Relaxed surfaces of Cu7Au (Fm-3m)

Miller indices refer to the conventional cell with roughly a = 7.4 Å. A slab's termination, or an adsorbate's site, needn't be the most stable one. Unless it was free, the lattice is the bulk crystal's, which may come from another functional.

A (111) slab (2 Au and 14 Cu atoms), relaxed in r2SCAN with the first 8 atoms held:
16
Lattice="5.185 0 0 -2.5925 4.4903 0 0 0 20.5703" pbc="T T F"
Au 0 2.994 5.789
Cu 1.296 0.748 5.941
Cu 3.889 0.748 5.941
Cu 2.593 2.994 5.941
Cu 0 0 7.977
Cu 2.593 0 7.977
Cu -1.296 2.245 7.977
Cu 1.296 2.245 7.977
Cu 0 1.493 10.058
Au 2.593 1.497 10.095
Cu -1.3 3.744 10.058
Cu 1.3 3.744 10.058
Cu 0 2.994 12.105
Cu 1.252 0.723 12.175
Cu 3.933 0.723 12.175
Cu 2.593 3.044 12.175

A (111) slab with H added as an adsorbate (2 Au, 14 Cu and 1 H atoms), relaxed in r2SCAN with the first 8 atoms held:
17
Lattice="5.185 0 0 -2.5925 4.4903 0 0 0 20.5703" pbc="T T F"
Au 0 2.994 5.789
Cu 1.296 0.748 5.941
Cu 3.889 0.748 5.941
Cu 2.593 2.994 5.941
Cu 0 0 7.977
Cu 2.593 0 7.977
Cu -1.296 2.245 7.977
Cu 1.296 2.245 7.977
Cu 0 1.493 10.015
Cu -1.3 3.744 10.015
Cu 1.299 3.744 10.015
Au 2.592 1.497 10.157
Cu 0 2.994 12.018
Cu 1.254 0.724 12.205
Cu 3.93 0.724 12.205
Cu 2.592 3.042 12.205
H 0 0 13.127

A (111) slab with H added as an adsorbate (2 Au, 14 Cu and 1 H atoms), relaxed in r2SCAN with the first 8 atoms held:
17
Lattice="5.185 0 0 -2.5925 4.4903 0 0 0 20.5703" pbc="T T F"
Au 0 2.994 5.789
Cu 1.296 0.748 5.941
Cu 3.889 0.748 5.941
Cu 2.593 2.994 5.941
Cu 0 0 7.977
Cu 2.593 0 7.977
Cu -1.296 2.245 7.977
Cu 1.296 2.245 7.977
Cu 0 1.496 9.997
Au 2.593 1.497 10.11
Cu -1.297 3.746 10.079
Cu 1.297 3.746 10.079
Cu 0 3.001 12.136
Cu 1.257 0.742 12.207
Cu 3.928 0.742 12.207
Cu 2.593 3.056 12.163
H 0 1.518 13.072

A (111) slab with H added as an adsorbate (2 Au, 14 Cu and 1 H atoms), relaxed in r2SCAN with the first 8 atoms held:
17
Lattice="5.185 0 0 -2.5925 4.4903 0 0 0 20.5703" pbc="T T F"
Au 0 2.994 5.789
Cu 1.296 0.748 5.941
Cu 3.889 0.748 5.941
Cu 2.593 2.994 5.941
Cu 0 0 7.977
Cu 2.593 0 7.977
Cu -1.296 2.245 7.977
Cu 1.296 2.245 7.977
Au 2.593 1.497 10.048
Cu 0 1.487 10.091
Cu -1.305 3.747 10.091
Cu 1.305 3.747 10.091
Cu 0 2.994 12.087
Cu 1.275 0.736 12.226
Cu 3.91 0.736 12.226
Cu 2.593 3.018 12.226
H 2.593 1.497 13.086

A (111) slab with CH3 added as an adsorbate (2 Au, 1 C, 14 Cu and 3 H atoms), relaxed in r2SCAN with the first 8 atoms held:
20
Lattice="5.185 0 0 -2.5925 4.4903 0 0 0 20.5703" pbc="T T F"
Au 0 2.994 5.789
Cu 1.296 0.748 5.941
Cu 3.889 0.748 5.941
Cu 2.593 2.994 5.941
Cu 0 0 7.977
Cu 2.593 0 7.977
Cu -1.296 2.245 7.977
Cu 1.296 2.245 7.977
Cu 0 1.501 10.002
Au 2.593 1.492 10.114
Cu -1.292 3.753 10.068
Cu 1.292 3.753 10.068
Cu 0 3.017 12.106
Cu 2.593 3.088 12.1
Cu 1.238 0.784 12.207
Cu 3.947 0.784 12.207
C 0 1.487 13.841
H 0 2.53 14.193
H 0.875 1.011 14.311
H 4.31 1.011 14.311

A (111) slab with CH3 added as an adsorbate (2 Au, 1 C, 14 Cu and 3 H atoms), relaxed in r2SCAN with the first 8 atoms held:
20
Lattice="5.185 0 0 -2.5925 4.4903 0 0 0 20.5703" pbc="T T F"
Au 0 2.994 5.789
Cu 1.296 0.748 5.941
Cu 3.889 0.748 5.941
Cu 2.593 2.994 5.941
Cu 0 0 7.977
Cu 2.593 0 7.977
Cu -1.296 2.245 7.977
Cu 1.296 2.245 7.977
Cu 0 1.474 10.08
Au 2.593 1.497 10.058
Cu -1.316 3.753 10.08
Cu 1.316 3.754 10.08
Cu 0 2.994 12.02
Cu 1.284 0.741 12.217
Cu 3.901 0.742 12.217
Cu 2.592 3.007 12.217
C 2.593 1.497 13.843
H 1.717 0.991 14.28
H 3.469 0.991 14.28
H 2.592 2.508 14.28

A (111) slab with CH3 added as an adsorbate (2 Au, 1 C, 14 Cu and 3 H atoms), relaxed in r2SCAN with the first 8 atoms held:
20
Lattice="5.185 0 0 -2.5925 4.4903 0 0 0 20.5703" pbc="T T F"
Au 0 2.994 5.789
Cu 1.296 0.748 5.941
Cu 3.889 0.748 5.941
Cu 2.593 2.994 5.941
Cu 0 0 7.977
Cu 2.593 0 7.977
Cu -1.296 2.245 7.977
Cu 1.296 2.245 7.977
Cu -0.001 1.485 10.005
Cu -1.307 3.748 10.004
Cu 1.306 3.748 10.005
Au 2.592 1.497 10.183
Cu 0.001 2.993 11.955
Cu 1.245 0.718 12.209
Cu 3.941 0.718 12.207
Cu 2.593 3.053 12.209
C 5.183 0.001 13.857
H 0.874 0.508 14.293
H 4.305 0.508 14.287
H 2.589 3.48 14.293

A (111) slab (3 Au and 21 Cu atoms), relaxed in r2SCAN with the first 12 atoms held:
24
Lattice="5.185 0 0 -2.5925 4.4903 0 0 0 24.8038" pbc="T T F"
Au 0 2.994 5.779
Cu 1.294 0.747 5.958
Cu 3.891 0.747 5.958
Cu 2.593 2.996 5.958
Cu 0 0 8.023
Cu -1.284 2.252 7.98
Cu 1.284 2.252 7.98
Cu 0 4.476 7.98
Cu 0 1.497 10.094
Au 2.593 1.497 10.094
Cu -1.296 3.742 10.094
Cu 1.296 3.742 10.094
Cu 1.293 0.746 12.2
Cu 3.892 0.746 12.2
Cu 0 2.994 12.192
Cu 2.593 2.998 12.2
Au 0 0 14.33
Cu -1.292 2.248 14.288
Cu 1.292 2.248 14.288
Cu 0 4.485 14.288
Cu 2.593 1.497 16.326
Cu 0 1.548 16.41
Cu -1.252 3.716 16.41
Cu 1.252 3.716 16.41

A (111) slab with F added as an adsorbate (9 Au, 63 Cu and 1 F atoms), relaxed in r2SCAN with the first 36 atoms held:
73
Lattice="0 8.9807 0 -7.7775 4.4903 0 0 0 24.8038" pbc="T T F"
Au -5.185 2.994 5.779
Au 0 2.994 5.779
Au -2.593 7.484 5.779
Cu -1.294 0.747 5.958
Cu -2.593 2.996 5.958
Cu -6.483 5.238 5.958
Cu -3.887 5.238 5.958
Cu -1.298 5.238 5.958
Cu -5.185 7.486 5.958
Cu 0 7.486 5.958
Cu -6.479 9.728 5.958
Cu -3.891 9.728 5.958
Cu 0 0 8.023
Cu -3.901 2.252 7.98
Cu -1.284 2.252 7.98
Cu -5.185 4.476 7.98
Cu -2.593 4.49 8.023
Cu 0 4.476 7.98
Cu -6.493 6.742 7.98
Cu -3.877 6.742 7.98
Cu -1.308 6.742 7.98
Cu -5.185 8.981 8.023
Cu -2.593 8.967 7.98
Cu -6.469 11.233 7.98
Au -2.593 1.497 10.094
Cu 0 1.497 10.094
Cu -6.481 3.742 10.094
Cu -3.889 3.742 10.094
Cu -1.296 3.742 10.094
Au -5.185 5.987 10.094
Cu -2.593 5.987 10.094
Au 0 5.987 10.094
Cu -6.481 8.232 10.094
Cu -3.889 8.232 10.094
Cu -1.296 8.232 10.094
Cu -5.185 10.477 10.094
Cu -1.287 0.743 12.223
Cu -5.184 2.993 12.202
Cu -2.584 2.991 12.205
Cu 0 2.994 12.202
Cu -6.49 5.233 12.223
Cu -3.895 5.233 12.205
Cu -1.298 5.248 12.205
Cu -5.194 7.481 12.205
Cu -2.593 7.483 12.202
Cu 0 7.495 12.223
Cu -6.479 9.738 12.205
Cu -3.882 9.723 12.205
Cu -3.886 2.244 14.281
Cu -1.28 2.246 14.325
Cu -5.193 4.476 14.325
Au -2.593 4.49 14.312
Cu 0 4.493 14.281
Cu -6.498 6.736 14.325
Cu -3.891 6.734 14.281
Cu -1.305 6.75 14.325
Au -5.185 8.981 14.312
Cu -2.584 8.966 14.325
Cu -6.473 11.24 14.325
Au 0 0 14.398
Cu -2.626 1.516 16.323
Cu 0 5.948 16.323
Cu -5.151 6.007 16.323
Cu -3.904 3.712 16.411
Cu -1.263 3.744 16.411
Cu -2.611 6.015 16.411
Cu -6.515 8.234 16.411
Cu -3.874 8.202 16.411
Cu -5.166 10.505 16.411
Cu 0 1.624 16.485
Cu -6.371 3.679 16.485
Cu -1.406 8.169 16.485
F 0 0 17.766

A (111) slab with F added as an adsorbate (9 Au, 63 Cu and 1 F atoms), relaxed in r2SCAN with the first 36 atoms held:
73
Lattice="0 8.9807 0 -7.7775 4.4903 0 0 0 24.8038" pbc="T T F"
Au -5.185 2.994 5.779
Au 0 2.994 5.779
Au -2.593 7.484 5.779
Cu -1.294 0.747 5.958
Cu -2.593 2.996 5.958
Cu -6.483 5.238 5.958
Cu -3.887 5.238 5.958
Cu -1.298 5.238 5.958
Cu -5.185 7.486 5.958
Cu 0 7.486 5.958
Cu -6.479 9.728 5.958
Cu -3.891 9.728 5.958
Cu 0 0 8.023
Cu -3.901 2.252 7.98
Cu -1.284 2.252 7.98
Cu -5.185 4.476 7.98
Cu -2.593 4.49 8.023
Cu 0 4.476 7.98
Cu -6.493 6.742 7.98
Cu -3.877 6.742 7.98
Cu -1.308 6.742 7.98
Cu -5.185 8.981 8.023
Cu -2.593 8.967 7.98
Cu -6.469 11.233 7.98
Au -2.593 1.497 10.094
Cu 0 1.497 10.094
Cu -6.481 3.742 10.094
Cu -3.889 3.742 10.094
Cu -1.296 3.742 10.094
Au -5.185 5.987 10.094
Cu -2.593 5.987 10.094
Au 0 5.987 10.094
Cu -6.481 8.232 10.094
Cu -3.889 8.232 10.094
Cu -1.296 8.232 10.094
Cu -5.185 10.477 10.094
Cu -1.283 0.741 12.213
Cu -5.185 2.994 12.2
Cu -2.596 2.998 12.203
Cu 0 2.994 12.192
Cu -6.483 5.234 12.203
Cu -3.887 5.234 12.203
Cu -1.309 5.231 12.213
Cu -5.185 7.499 12.213
Cu -2.593 7.484 12.192
Cu -6.476 9.73 12.203
Cu -3.894 9.73 12.203
Cu -7.774 11.978 12.203
Cu -1.29 2.248 14.278
Cu -3.898 2.25 14.314
Au -7.765 4.483 14.349
Cu -5.185 4.48 14.314
Au -2.605 4.483 14.349
Cu 0 4.483 14.278
Cu -6.487 6.739 14.278
Cu -3.883 6.739 14.278
Cu -1.303 6.739 14.278
Au -5.185 8.995 14.349
Cu -2.592 8.974 14.278
Cu -6.472 11.231 14.314
Cu -2.544 1.469 16.304
Cu -5.185 6.044 16.304
Cu -0.049 5.959 16.304
Cu -1.242 3.707 16.413
Cu -7.774 6.052 16.413
Cu -2.596 6.052 16.413
Cu -6.539 8.203 16.413
Cu -3.831 8.203 16.413
Cu -1.351 8.197 16.413
Cu -6.532 3.771 16.463
Cu -3.838 3.771 16.463
Cu -5.185 10.419 16.463
F -5.185 2.994 17.78

A (111) slab with F added as an adsorbate (9 Au, 63 Cu and 1 F atoms), relaxed in r2SCAN with the first 36 atoms held:
73
Lattice="0 8.9807 0 -7.7775 4.4903 0 0 0 24.8038" pbc="T T F"
Au -5.185 2.994 5.779
Au 0 2.994 5.779
Au -2.593 7.484 5.779
Cu -1.294 0.747 5.958
Cu -2.593 2.996 5.958
Cu -6.483 5.238 5.958
Cu -3.887 5.238 5.958
Cu -1.298 5.238 5.958
Cu -5.185 7.486 5.958
Cu 0 7.486 5.958
Cu -6.479 9.728 5.958
Cu -3.891 9.728 5.958
Cu 0 0 8.023
Cu -3.901 2.252 7.98
Cu -1.284 2.252 7.98
Cu -5.185 4.476 7.98
Cu -2.593 4.49 8.023
Cu 0 4.476 7.98
Cu -6.493 6.742 7.98
Cu -3.877 6.742 7.98
Cu -1.308 6.742 7.98
Cu -5.185 8.981 8.023
Cu -2.593 8.967 7.98
Cu -6.469 11.233 7.98
Au -2.593 1.497 10.094
Cu 0 1.497 10.094
Cu -6.481 3.742 10.094
Cu -3.889 3.742 10.094
Cu -1.296 3.742 10.094
Au -5.185 5.987 10.094
Cu -2.593 5.987 10.094
Au 0 5.987 10.094
Cu -6.481 8.232 10.094
Cu -3.889 8.232 10.094
Cu -1.296 8.232 10.094
Cu -5.185 10.477 10.094
Cu -1.292 0.746 12.199
Cu -5.18 2.991 12.206
Cu -2.593 2.994 12.211
Cu -0.001 2.988 12.2
Cu -6.472 5.234 12.207
Cu -3.883 5.235 12.211
Cu -1.306 5.229 12.211
Cu -5.182 7.497 12.211
Cu -2.588 7.488 12.2
Cu -6.475 9.726 12.211
Cu -3.889 9.729 12.211
Cu -7.769 11.968 12.207
Cu -3.887 2.244 14.329
Cu -1.293 2.237 14.315
Au -7.773 4.488 14.312
Cu -5.176 4.475 14.326
Cu -6.476 6.74 14.283
Cu -3.878 6.733 14.283
Cu -1.297 6.729 14.283
Cu -7.77 8.972 14.283
Cu -2.584 8.982 14.315
Cu -6.464 11.226 14.326
Au -2.594 4.474 14.357
Au -5.171 8.99 14.357
Cu -5.182 5.997 16.338
Cu -0.007 5.98 16.338
Cu -2.503 1.445 16.372
Cu -6.485 3.744 16.415
Cu -1.188 3.731 16.399
Cu -7.737 6.029 16.41
Cu -2.569 6.025 16.423
Cu -3.825 8.144 16.399
Cu -6.502 8.193 16.423
Cu -1.312 8.176 16.41
Cu -3.951 3.803 16.476
Cu -5.269 10.501 16.476
F -3.813 2.201 17.77

A (111) slab with F added as an adsorbate (9 Au, 63 Cu and 1 F atoms), relaxed in r2SCAN with the first 36 atoms held:
73
Lattice="0 8.9807 0 -7.7775 4.4903 0 0 0 24.8038" pbc="T T F"
Au -5.185 2.994 5.779
Au 0 2.994 5.779
Au -2.593 7.484 5.779
Cu -1.294 0.747 5.958
Cu -2.593 2.996 5.958
Cu -6.483 5.238 5.958
Cu -3.887 5.238 5.958
Cu -1.298 5.238 5.958
Cu -5.185 7.486 5.958
Cu 0 7.486 5.958
Cu -6.479 9.728 5.958
Cu -3.891 9.728 5.958
Cu 0 0 8.023
Cu -3.901 2.252 7.98
Cu -1.284 2.252 7.98
Cu -5.185 4.476 7.98
Cu -2.593 4.49 8.023
Cu 0 4.476 7.98
Cu -6.493 6.742 7.98
Cu -3.877 6.742 7.98
Cu -1.308 6.742 7.98
Cu -5.185 8.981 8.023
Cu -2.593 8.967 7.98
Cu -6.469 11.233 7.98
Au -2.593 1.497 10.094
Cu 0 1.497 10.094
Cu -6.481 3.742 10.094
Cu -3.889 3.742 10.094
Cu -1.296 3.742 10.094
Au -5.185 5.987 10.094
Cu -2.593 5.987 10.094
Au 0 5.987 10.094
Cu -6.481 8.232 10.094
Cu -3.889 8.232 10.094
Cu -1.296 8.232 10.094
Cu -5.185 10.477 10.094
Cu -5.185 3 12.201
Cu -2.59 2.998 12.209
Cu -6.485 5.236 12.2
Cu -3.885 5.236 12.2
Cu -1.299 5.234 12.209
Cu -7.772 7.481 12.201
Cu -5.185 7.489 12.2
Cu -2.598 7.481 12.201
Cu -0.002 7.489 12.209
Cu -6.476 9.729 12.209
Cu -3.894 9.729 12.209
Cu -1.293 9.725 12.209
Cu -1.29 2.251 14.294
Au -7.769 4.495 14.339
Cu -5.185 4.501 14.313
Au -2.601 4.495 14.339
Cu -0.002 4.482 14.294
Cu -6.472 6.73 14.313
Cu -3.898 6.73 14.313
Cu -1.303 6.742 14.294
Au -5.185 8.971 14.339
Cu -2.59 8.972 14.294
Cu -6.473 11.228 14.294
Cu -3.897 11.228 14.294
Cu -2.593 1.497 16.34
Cu 0 5.987 16.34
Cu -0.047 1.559 16.41
Cu -3.919 3.671 16.41
Cu -1.269 3.726 16.421
Cu -5.185 5.987 16.356
Cu -2.546 6.049 16.41
Cu -6.558 8.242 16.41
Cu -3.812 8.242 16.41
Cu -1.323 8.217 16.421
Cu -5.185 10.509 16.421
Cu -6.451 12.651 16.41
F -5.185 5.987 18.175

A (100) slab (3 Au and 21 Cu atoms), relaxed in r2SCAN with the first 8 atoms held:
24
Lattice="5.185 0 0 0 5.185 0 0 0 23.3859" pbc="T T F"
Au 0 0 10.776
Cu 2.593 0 10.776
Cu 0 2.593 10.776
Cu 2.593 2.593 10.776
Cu 1.296 1.296 12.61
Cu 3.889 1.296 12.61
Cu 1.296 3.889 12.61
Cu 3.889 3.889 12.61
Au 2.593 2.593 7.027
Cu 2.593 0 7.226
Cu 0 2.593 7.226
Cu 0 0 7.287
Cu 1.315 1.315 8.947
Cu 3.87 1.315 8.947
Cu 1.315 3.87 8.947
Cu 3.87 3.87 8.947
Cu 0 0 14.399
Cu 2.593 0 14.429
Cu 0 2.593 14.429
Au 2.593 2.593 14.485
Cu 1.234 1.234 16.193
Cu 3.951 1.234 16.193
Cu 1.234 3.951 16.193
Cu 3.951 3.951 16.193

A (331) slab (7 Au and 49 Cu atoms), relaxed in r2SCAN with the first 24 atoms held:
56
Lattice="5.185 0 0 2.5925 11.3004 0 0 0 25.1545" pbc="T T F"
Cu 1.296 2.676 10.474
Cu 3.889 2.676 10.474
Cu 2.593 8.327 10.474
Cu 5.185 8.327 10.474
Cu 2.593 4.758 11.316
Au 5.185 4.758 11.316
Cu 3.889 10.408 11.316
Cu 6.481 10.408 11.316
Cu 2.593 1.19 12.157
Cu 5.185 1.19 12.157
Cu 3.889 6.84 12.157
Cu 6.481 6.84 12.157
Cu 1.296 3.271 12.998
Cu 3.889 3.271 12.998
Au 2.593 8.921 12.998
Cu 5.185 8.921 12.998
Cu 2.593 5.353 13.839
Cu 5.185 5.353 13.839
Cu 3.889 11.003 13.839
Cu 6.481 11.003 13.839
Au 2.593 1.784 14.68
Cu 5.185 1.784 14.68
Cu 3.889 7.435 14.68
Cu 6.481 7.435 14.68
Cu 2.592 0.028 7.2
Cu 5.184 0.045 7.341
Cu 3.914 5.575 7.327
Cu 6.454 5.574 7.327
Au 2.591 7.746 7.815
Cu 1.269 2.118 7.951
Cu 3.913 2.118 7.951
Cu 5.184 7.687 8.002
Cu 2.591 4.104 8.816
Cu 5.184 4.078 8.754
Cu 3.894 9.76 8.767
Cu 6.474 9.76 8.767
Au 2.591 0.587 9.639
Cu 5.184 0.596 9.696
Cu 3.872 6.265 9.659
Cu 6.496 6.266 9.659
Cu 1.293 3.902 15.475
Cu 3.895 3.902 15.474
Cu 5.187 9.54 15.458
Cu 2.594 9.564 15.512
Cu 1.291 0.324 16.388
Cu 3.896 0.324 16.388
Cu 2.594 5.988 16.389
Au 5.186 5.999 16.494
Cu 5.186 2.355 17.115
Cu 3.881 8.106 17.124
Cu 6.493 8.106 17.124
Cu 2.594 2.326 17.22
Cu 1.343 4.298 17.871
Cu 3.843 4.299 17.87
Cu 5.187 10.115 17.866
Au 2.594 10.143 18.065

A (110) slab (4 Au and 28 Cu atoms), relaxed in r2SCAN:
32
Lattice="5.185 0 0 0 7.3327 0 0 0 24.59" pbc="T T F"
Cu 1.327 1.746 7.347
Cu 3.858 1.746 7.347
Au 0 3.756 8.274
Cu 2.593 7.295 8.415
Cu 2.593 3.654 8.469
Cu 0 7.315 8.505
Cu 1.298 5.493 9.66
Cu 3.887 5.493 9.66
Cu 1.283 1.877 9.756
Cu 3.902 1.877 9.756
Cu 0 3.711 10.973
Cu 2.593 3.7 11.02
Cu 0 7.325 11.018
Au 2.593 7.322 11.006
Cu 1.299 1.842 12.29
Cu 3.886 1.842 12.29
Cu 1.294 5.508 12.3
Cu 3.891 5.508 12.3
Cu 0 0.033 13.57
Cu 2.593 0.044 13.617
Au 0 3.656 13.584
Cu 2.593 3.659 13.572
Cu 1.309 5.543 14.834
Cu 3.876 5.543 14.834
Cu 1.295 1.827 14.93
Cu 3.89 1.827 14.93
Cu 2.593 3.649 16.085
Cu 0 7.321 16.121
Cu 0 3.629 16.175
Au 2.593 0.09 16.316
Cu 1.266 5.412 17.243
Cu 3.919 5.412 17.243
